Relaxed structures from a DFT study of CH3CCHC adsorbed on Co/Si-terminated CoSi(100)

They can include metastable forms and reference structures, such as a clean host or a free molecule. Learned potentials proposed many of the starting structures, and made any amorphous part.

A slab (C4Co48H4Si48), relaxed in rev-vdW-DF2 with the first 48 atoms held:
104
Lattice="12.4992 0 0 -3.1248 9.3744 0 0 0 25" pbc="T T F"
Co 0 2.219 6
Co 6.25 2.219 6
Co 3.125 5.344 6
Co 9.374 5.344 6
Co 0 8.469 6
Co 6.25 8.469 6
Si 0.983 0 6.055
Si 7.232 0 6.055
Si 4.107 3.125 6.055
Si 10.357 3.125 6.055
Si 0.983 6.25 6.055
Si 7.232 6.25 6.055
Si 4.687 0.58 6.874
Si 10.937 0.58 6.874
Co 2.468 1.562 6.929
Co 8.718 1.562 6.929
Si 1.562 3.704 6.874
Si 7.812 3.704 6.874
Co -0.657 4.687 6.929
Co 5.593 4.687 6.929
Si -1.562 6.829 6.874
Si 4.687 6.829 6.874
Co 2.468 7.812 6.929
Co 8.718 7.812 6.929
Co 4.687 2.468 8.21
Co 10.937 2.468 8.21
Co 1.562 5.593 8.21
Co 7.812 5.593 8.21
Co -1.562 8.718 8.21
Co 4.687 8.718 8.21
Si 0.58 1.562 8.264
Si 6.829 1.562 8.264
Si 3.704 4.687 8.264
Si 9.954 4.687 8.264
Si 0.58 7.812 8.264
Si 6.829 7.812 8.264
Co 5.344 0 9.139
Co 11.594 0 9.139
Si 3.125 0.983 9.084
Si 9.374 0.983 9.084
Co 2.219 3.125 9.139
Co 8.469 3.125 9.139
Si 0 4.107 9.084
Si 6.25 4.107 9.084
Co -0.906 6.25 9.139
Co 5.344 6.25 9.139
Si 3.125 7.232 9.084
Si 9.374 7.232 9.084
Co 0.021 2.214 10.412
Co 6.253 2.214 10.414
Co 3.137 5.342 10.43
Co 9.393 5.339 10.432
Co 0.005 8.463 10.426
Co 6.261 8.474 10.431
Si 0.986 0.001 10.484
Si 4.11 3.127 10.5
Si 10.368 3.106 10.456
Si 0.981 6.253 10.494
Si 7.241 6.261 10.504
Si 4.103 9.372 10.499
Si 4.689 0.568 11.303
Si 10.928 0.579 11.293
Co 2.488 1.539 11.305
Co 8.711 1.558 11.32
Si 1.573 3.699 11.3
Si 7.813 3.684 11.299
Co -0.63 4.664 11.293
Co 5.622 4.665 11.31
Si -1.577 6.825 11.337
Si 4.696 6.818 11.306
Co 2.478 7.782 11.313
Co 8.727 7.811 11.332
Co 4.747 2.49 12.623
Co 10.978 2.489 12.58
Co 1.598 5.614 12.618
Co 7.883 5.565 12.611
Co 4.73 8.727 12.618
Co -1.505 8.771 12.61
Si 9.991 4.568 12.685
Si 0.615 1.584 12.826
Si 6.864 1.531 12.869
Si 3.738 4.681 12.851
Si 0.589 7.771 12.857
Si 6.872 7.822 12.896
Co 11.534 0.081 13.434
Co 2.225 3.08 13.399
Co -0.934 6.164 13.443
Co 5.354 6.196 13.414
Co 2.205 9.312 13.399
Si 3.226 0.95 13.471
Si 9.428 0.963 13.493
Co 8.457 3.032 13.52
Si 0.098 4.056 13.476
Si 6.335 4.066 13.471
Si 3.223 7.186 13.467
Si 9.435 7.518 13.603
C 9.51 5.773 14.106
C 8.724 3.766 15.275
C 9.224 5.04 15.332
H 9.437 5.522 16.298
H 7.335 2.675 16.511
C 8.392 2.99 16.511
H 8.984 2.061 16.56
H 8.579 3.575 17.428

A slab (C4Co48H4Si48), relaxed in rev-vdW-DF2 with the first 48 atoms held:
104
Lattice="12.4992 0 0 -3.1248 9.3744 0 0 0 25" pbc="T T F"
Co 0 2.219 6
Co 6.25 2.219 6
Co 3.125 5.344 6
Co 9.374 5.344 6
Co 0 8.469 6
Co 6.25 8.469 6
Si 0.983 0 6.055
Si 7.232 0 6.055
Si 4.107 3.125 6.055
Si 10.357 3.125 6.055
Si 0.983 6.25 6.055
Si 7.232 6.25 6.055
Si 4.687 0.58 6.874
Si 10.937 0.58 6.874
Co 2.468 1.562 6.929
Co 8.718 1.562 6.929
Si 1.562 3.704 6.874
Si 7.812 3.704 6.874
Co -0.657 4.687 6.929
Co 5.593 4.687 6.929
Si -1.562 6.829 6.874
Si 4.687 6.829 6.874
Co 2.468 7.812 6.929
Co 8.718 7.812 6.929
Co 4.687 2.468 8.21
Co 10.937 2.468 8.21
Co 1.562 5.593 8.21
Co 7.812 5.593 8.21
Co -1.562 8.718 8.21
Co 4.687 8.718 8.21
Si 0.58 1.562 8.264
Si 6.829 1.562 8.264
Si 3.704 4.687 8.264
Si 9.954 4.687 8.264
Si 0.58 7.812 8.264
Si 6.829 7.812 8.264
Co 5.344 0 9.139
Co 11.594 0 9.139
Si 3.125 0.983 9.084
Si 9.374 0.983 9.084
Co 2.219 3.125 9.139
Co 8.469 3.125 9.139
Si 0 4.107 9.084
Si 6.25 4.107 9.084
Co -0.906 6.25 9.139
Co 5.344 6.25 9.139
Si 3.125 7.232 9.084
Si 9.374 7.232 9.084
Co 0.008 2.228 10.426
Co 6.272 2.221 10.408
Co 3.142 5.34 10.418
Co 9.375 5.344 10.435
Co 0.009 8.456 10.42
Co 6.274 8.476 10.427
Si 0.984 0.008 10.498
Si 7.243 0.014 10.482
Si 4.107 3.115 10.485
Si 10.356 3.136 10.502
Si 0.985 6.244 10.481
Si 7.227 6.248 10.507
Si 4.693 0.526 11.274
Si 10.95 0.59 11.304
Co 2.471 1.543 11.348
Co 8.747 1.556 11.308
Si 1.58 3.693 11.323
Si 7.797 3.699 11.319
Co -0.642 4.671 11.326
Co 5.583 4.667 11.342
Si -1.559 6.821 11.309
Si 4.712 6.855 11.283
Co 2.497 7.777 11.296
Co 8.734 7.793 11.315
Co 4.751 2.378 12.549
Co 10.997 2.518 12.632
Co 1.594 5.631 12.598
Co 7.82 5.611 12.632
Co -1.512 8.738 12.611
Co 4.752 8.784 12.598
Si 6.867 1.544 12.827
Si 0.639 1.601 12.832
Si 9.951 4.679 12.848
Si 3.726 4.828 12.797
Si 0.605 7.785 12.843
Si 6.883 7.843 12.857
Co 8.405 3.085 13.436
Co -0.928 6.201 13.431
Co 5.357 6.285 13.376
Co 2.252 9.285 13.377
Co 8.486 9.361 13.399
Si 3.246 0.838 13.537
Si 9.482 0.982 13.477
Co 2.268 3.172 13.518
Si 0.104 4.101 13.499
Si 3.242 7.23 13.463
Si 9.457 7.209 13.47
Si 6.192 4.049 13.565
C 4.319 3.428 14.112
C 2.755 1.807 15.091
C 3.491 3.005 15.221
H 0.995 0.73 15.741
H 3.38 3.64 16.109
C 1.816 1.331 16.163
H 1.375 2.174 16.719
H 2.352 0.687 16.881

A slab (C4Co48H4Si48), relaxed in rev-vdW-DF2 with the first 48 atoms held:
104
Lattice="12.4992 0 0 -3.1248 9.3744 0 0 0 25" pbc="T T F"
Co 0 2.219 6
Co 6.25 2.219 6
Co 3.125 5.344 6
Co 9.374 5.344 6
Co 0 8.469 6
Co 6.25 8.469 6
Si 0.983 0 6.055
Si 7.232 0 6.055
Si 4.107 3.125 6.055
Si 10.357 3.125 6.055
Si 0.983 6.25 6.055
Si 7.232 6.25 6.055
Si 4.687 0.58 6.874
Si 10.937 0.58 6.874
Co 2.468 1.562 6.929
Co 8.718 1.562 6.929
Si 1.562 3.704 6.874
Si 7.812 3.704 6.874
Co -0.657 4.687 6.929
Co 5.593 4.687 6.929
Si -1.562 6.829 6.874
Si 4.687 6.829 6.874
Co 2.468 7.812 6.929
Co 8.718 7.812 6.929
Co 4.687 2.468 8.21
Co 10.937 2.468 8.21
Co 1.562 5.593 8.21
Co 7.812 5.593 8.21
Co -1.562 8.718 8.21
Co 4.687 8.718 8.21
Si 0.58 1.562 8.264
Si 6.829 1.562 8.264
Si 3.704 4.687 8.264
Si 9.954 4.687 8.264
Si 0.58 7.812 8.264
Si 6.829 7.812 8.264
Co 5.344 0 9.139
Co 11.594 0 9.139
Si 3.125 0.983 9.084
Si 9.374 0.983 9.084
Co 2.219 3.125 9.139
Co 8.469 3.125 9.139
Si 0 4.107 9.084
Si 6.25 4.107 9.084
Co -0.906 6.25 9.139
Co 5.344 6.25 9.139
Si 3.125 7.232 9.084
Si 9.374 7.232 9.084
Co 0.005 2.229 10.425
Co 6.251 2.215 10.434
Co 3.155 5.334 10.414
Co 9.37 5.34 10.418
Si 1.004 6.221 10.443
Co 0.031 8.464 10.411
Co 6.261 8.463 10.431
Si 0.985 0.022 10.462
Si 7.234 0.005 10.496
Si 4.11 3.118 10.505
Si 10.349 3.131 10.5
Si 7.236 6.25 10.523
Si 4.67 0.569 11.34
Si 10.934 0.586 11.292
Co 8.715 1.54 11.318
Co 2.48 1.554 11.322
Si 1.565 3.691 11.297
Si 7.814 3.707 11.314
Co -0.657 4.683 11.331
Co 5.62 4.659 11.323
Si -1.582 6.79 11.301
Si 4.702 6.822 11.309
Co 2.519 7.788 11.278
Co 8.73 7.793 11.333
Co -1.53 8.684 12.502
Co 4.714 2.475 12.646
Co 10.97 2.512 12.617
Co 1.62 5.597 12.568
Si 0.657 7.695 12.6
Co 4.707 8.74 12.635
Co 7.901 5.643 12.677
Si 0.604 1.587 12.847
Si 3.743 4.678 12.846
Si 6.811 1.513 12.876
Si 9.995 4.684 12.867
Si 6.854 7.815 12.874
Co 2.171 3.149 13.44
Co 8.444 3.072 13.407
Co 5.339 6.205 13.41
Co 8.457 9.37 13.373
Si 9.462 0.955 13.462
Si 0.08 4.088 13.51
Si 6.352 4.076 13.476
Co -0.829 6.18 13.476
Si 3.209 7.174 13.479
Co 2.101 9.273 13.479
Si 3.115 1.129 13.63
Si 9.474 7.295 13.617
C -0.13 8.681 14.05
C -0.56 7.652 15.036
C -1.827 7.001 15.08
H 0.142 7.414 15.848
H 9.607 5.346 15.989
C 10.307 6.148 16.272
H -1.302 5.681 16.725
H 9.813 6.762 17.042

A slab (C4Co48H4Si48), relaxed in rev-vdW-DF2 with the first 48 atoms held:
104
Lattice="12.4992 0 0 -3.1248 9.3744 0 0 0 25" pbc="T T F"
Co 0 2.219 6
Co 6.25 2.219 6
Co 3.125 5.344 6
Co 9.374 5.344 6
Co 0 8.469 6
Co 6.25 8.469 6
Si 0.983 0 6.055
Si 7.232 0 6.055
Si 4.107 3.125 6.055
Si 10.357 3.125 6.055
Si 0.983 6.25 6.055
Si 7.232 6.25 6.055
Si 4.687 0.58 6.874
Si 10.937 0.58 6.874
Co 2.468 1.562 6.929
Co 8.718 1.562 6.929
Si 1.562 3.704 6.874
Si 7.812 3.704 6.874
Co -0.657 4.687 6.929
Co 5.593 4.687 6.929
Si -1.562 6.829 6.874
Si 4.687 6.829 6.874
Co 2.468 7.812 6.929
Co 8.718 7.812 6.929
Co 4.687 2.468 8.21
Co 10.937 2.468 8.21
Co 1.562 5.593 8.21
Co 7.812 5.593 8.21
Co -1.562 8.718 8.21
Co 4.687 8.718 8.21
Si 0.58 1.562 8.264
Si 6.829 1.562 8.264
Si 3.704 4.687 8.264
Si 9.954 4.687 8.264
Si 0.58 7.812 8.264
Si 6.829 7.812 8.264
Co 5.344 0 9.139
Co 11.594 0 9.139
Si 3.125 0.983 9.084
Si 9.374 0.983 9.084
Co 2.219 3.125 9.139
Co 8.469 3.125 9.139
Si 0 4.107 9.084
Si 6.25 4.107 9.084
Co -0.906 6.25 9.139
Co 5.344 6.25 9.139
Si 3.125 7.232 9.084
Si 9.374 7.232 9.084
Co 0.011 2.225 10.417
Co 3.138 5.335 10.428
Co 9.385 5.341 10.422
Co 0.005 8.465 10.42
Co 6.267 8.474 10.421
Si 0.981 0.005 10.487
Co 6.27 2.218 10.462
Si 4.108 3.13 10.497
Si 10.355 3.125 10.491
Si 0.983 6.246 10.489
Si 7.234 6.247 10.484
Si 4.121 9.366 10.468
Si 4.674 0.56 11.302
Si 10.954 0.567 11.294
Co 2.47 1.537 11.306
Si 1.567 3.696 11.304
Si 7.83 3.703 11.337
Co -0.642 4.665 11.306
Co 5.607 4.67 11.338
Si -1.56 6.822 11.295
Si 4.677 6.827 11.289
Co 2.477 7.794 11.289
Co 8.732 7.785 11.297
Co 8.748 1.535 11.356
Co 4.697 2.464 12.592
Co 10.972 2.465 12.586
Co 1.6 5.619 12.61
Co 7.857 5.647 12.605
Co -1.525 8.738 12.598
Co 4.723 8.733 12.594
Si 6.841 1.459 12.716
Si 10.005 4.698 12.829
Si 0.597 7.794 12.816
Si 0.603 1.558 12.855
Si 3.723 4.696 12.872
Si 6.862 7.822 12.852
Co 2.207 3.082 13.41
Co -0.912 6.206 13.405
Co 5.279 6.311 13.431
Co 2.157 9.302 13.428
Co 8.488 9.316 13.382
Si 3.182 0.947 13.486
Co 8.618 3.123 13.468
Si 0.087 4.069 13.463
Si 3.175 7.221 13.471
Si 9.469 7.196 13.467
Si 9.473 0.863 13.569
Si 6.249 4.342 13.554
C 6.813 2.702 14.171
C 8.912 1.787 15.129
C 7.722 2.53 15.276
H 10.962 1.82 15.849
C 9.934 1.863 16.24
H 7.609 3.155 16.173
H 9.828 2.787 16.832
H 9.807 1.002 16.918

A slab (C4Co48H4Si48), relaxed in rev-vdW-DF2 with the first 48 atoms held:
104
Lattice="12.4992 0 0 -3.1248 9.3744 0 0 0 25" pbc="T T F"
Co 0 2.219 6
Co 6.25 2.219 6
Co 3.125 5.344 6
Co 9.374 5.344 6
Co 0 8.469 6
Co 6.25 8.469 6
Si 0.983 0 6.055
Si 7.232 0 6.055
Si 4.107 3.125 6.055
Si 10.357 3.125 6.055
Si 0.983 6.25 6.055
Si 7.232 6.25 6.055
Si 4.687 0.58 6.874
Si 10.937 0.58 6.874
Co 2.468 1.562 6.929
Co 8.718 1.562 6.929
Si 1.562 3.704 6.874
Si 7.812 3.704 6.874
Co -0.657 4.687 6.929
Co 5.593 4.687 6.929
Si -1.562 6.829 6.874
Si 4.687 6.829 6.874
Co 2.468 7.812 6.929
Co 8.718 7.812 6.929
Co 4.687 2.468 8.21
Co 10.937 2.468 8.21
Co 1.562 5.593 8.21
Co 7.812 5.593 8.21
Co -1.562 8.718 8.21
Co 4.687 8.718 8.21
Si 0.58 1.562 8.264
Si 6.829 1.562 8.264
Si 3.704 4.687 8.264
Si 9.954 4.687 8.264
Si 0.58 7.812 8.264
Si 6.829 7.812 8.264
Co 5.344 0 9.139
Co 11.594 0 9.139
Si 3.125 0.983 9.084
Si 9.374 0.983 9.084
Co 2.219 3.125 9.139
Co 8.469 3.125 9.139
Si 0 4.107 9.084
Si 6.25 4.107 9.084
Co -0.906 6.25 9.139
Co 5.344 6.25 9.139
Si 3.125 7.232 9.084
Si 9.374 7.232 9.084
Co 0.004 2.217 10.432
Co 6.264 2.206 10.43
Co 9.38 5.334 10.419
Co 3.144 5.351 10.424
Co 0.01 8.474 10.41
Co 6.261 8.467 10.422
Si 0.975 0.011 10.474
Si 4.112 3.119 10.487
Si 10.36 3.125 10.514
Si 7.233 6.248 10.495
Si 0.99 6.25 10.475
Si 4.109 9.369 10.507
Si 4.706 0.584 11.319
Si 10.94 0.581 11.31
Co 2.486 1.546 11.295
Co 8.74 1.532 11.321
Si 1.555 3.683 11.304
Si 7.823 3.689 11.302
Co 5.62 4.649 11.303
Si -1.577 6.817 11.285
Si 4.711 6.821 11.293
Co 8.723 7.789 11.306
Co -0.643 4.668 11.353
Co 2.484 7.806 11.365
Co 4.733 2.475 12.617
Co 1.617 5.578 12.582
Co 7.873 5.616 12.616
Co 4.713 8.713 12.631
Co -1.549 8.758 12.574
Co 10.989 2.508 12.662
Si 0.557 7.899 12.676
Si 3.756 4.667 12.801
Si 9.989 4.696 12.838
Si 0.624 1.546 12.858
Si 6.846 1.506 12.86
Si 6.856 7.804 12.86
Co 2.23 3.086 13.419
Co 8.458 3.072 13.403
Co 5.373 6.176 13.387
Co -0.888 6.307 13.422
Co 8.458 9.331 13.407
Si 9.46 0.94 13.478
Si 3.156 0.978 13.484
Si 6.36 4.048 13.455
Si 3.258 7.102 13.537
Si 9.461 7.218 13.478
Si 0.106 4.021 13.572
Co 2.125 9.294 13.569
C 0.718 5.632 14.322
C 2.12 7.562 14.973
H 5.539 0.361 15.325
C 1.082 6.61 15.263
C 2.437 8.713 15.87
H 0.58 6.658 16.24
H 3.465 8.685 16.262
H 1.71 8.836 16.688
